Relaxed structures: Ti3AuC

One point defect at a time was put into Ti3AuC: Au vacancy; Ti-on-Au antisite. The perfect cell has 30 atoms. Its lattice was held, and the atoms relaxed.

A neutral Au vacancy in Ti3AuC (Cmcm), 30-atom cell, relaxed in r2SCAN:
{"group": "Amm2", "cell": {"a": 8.425, "b": 9.344, "c": 11.099}, "sites": [["Au", "2b", 0.5, 0, 0.588], ["Au", "4d", 0, 0.1645, 0.5812], ["Au", "4e", 0.5, 0.1682, 0.0854], ["C", "4c", 0.2476, 0, 0.3308], ["C", "8f", 0.2488, 0.1682, 0.8332], ["Ti", "2a", 0, 0, 0.3789], ["Ti", "2b", 0.5, 0, 0.2874], ["Ti", "4c", 0.1997, 0, 0.7124], ["Ti", "4c", 0.3038, 0, 0.9535], ["Ti", "4d", 0, 0.169, 0.8814], ["Ti", "4e", 0.5, 0.1671, 0.7911], ["Ti", "8f", 0.1927, 0.1661, 0.2103], ["Ti", "8f", 0.2984, 0.1657, 0.4549]]}

A neutral Au vacancy in Ti3AuC (Cmcm), 30-atom cell, relaxed in PBEsol:
{"group": "Amm2", "cell": {"a": 8.376, "b": 9.26, "c": 11.015}, "sites": [["Au", "2b", 0.5, 0, 0.5876], ["Au", "4d", 0, 0.1642, 0.5813], ["Au", "4e", 0.5, 0.1677, 0.0854], ["C", "4c", 0.2477, 0, 0.3309], ["C", "8f", 0.2489, 0.1683, 0.8331], ["Ti", "2a", 0, 0, 0.378], ["Ti", "2b", 0.5, 0, 0.2886], ["Ti", "4c", 0.2014, 0, 0.7118], ["Ti", "4c", 0.3014, 0, 0.9543], ["Ti", "4d", 0, 0.1684, 0.8802], ["Ti", "4e", 0.5, 0.1672, 0.7921], ["Ti", "8f", 0.1941, 0.1662, 0.2098], ["Ti", "8f", 0.2969, 0.1656, 0.4555]]}

A neutral Ti-on-Au antisite in Ti3AuC (Cmcm), 30-atom cell, relaxed in r2SCAN:
{"group": "Amm2", "cell": {"a": 8.425, "b": 9.344, "c": 11.099}, "sites": [["Au", "2b", 0.5, 0, 0.5875], ["Au", "4d", 0, 0.1658, 0.5796], ["Au", "4e", 0.5, 0.168, 0.086], ["C", "4c", 0.2512, 0, 0.3347], ["C", "8f", 0.2505, 0.1666, 0.8317], ["Ti", "2a", 0, 0, 0.0792], ["Ti", "2a", 0, 0, 0.3693], ["Ti", "2b", 0.5, 0, 0.2946], ["Ti", "4c", 0.2046, 0, 0.7101], ["Ti", "4c", 0.2925, 0, 0.9576], ["Ti", "4d", 0, 0.1662, 0.874], ["Ti", "4e", 0.5, 0.1672, 0.7948], ["Ti", "8f", 0.207, 0.1665, 0.2099], ["Ti", "8f", 0.293, 0.1684, 0.4573]]}

A neutral Ti-on-Au antisite in Ti3AuC (Cmcm), 30-atom cell, relaxed in PBEsol:
{"group": "Amm2", "cell": {"a": 8.376, "b": 9.26, "c": 11.015}, "sites": [["Au", "2b", 0.5, 0, 0.5868], ["Au", "4d", 0, 0.1663, 0.5802], ["Au", "4e", 0.5, 0.1667, 0.0856], ["C", "4c", 0.251, 0, 0.3346], ["C", "8f", 0.2503, 0.1667, 0.8319], ["Ti", "2a", 0, 0, 0.0791], ["Ti", "2a", 0, 0, 0.3698], ["Ti", "2b", 0.5, 0, 0.2955], ["Ti", "4c", 0.2059, 0, 0.7094], ["Ti", "4c", 0.2902, 0, 0.9578], ["Ti", "4d", 0, 0.1664, 0.8729], ["Ti", "4e", 0.5, 0.1673, 0.7952], ["Ti", "8f", 0.2077, 0.1664, 0.2098], ["Ti", "8f", 0.2921, 0.1682, 0.4577]]}
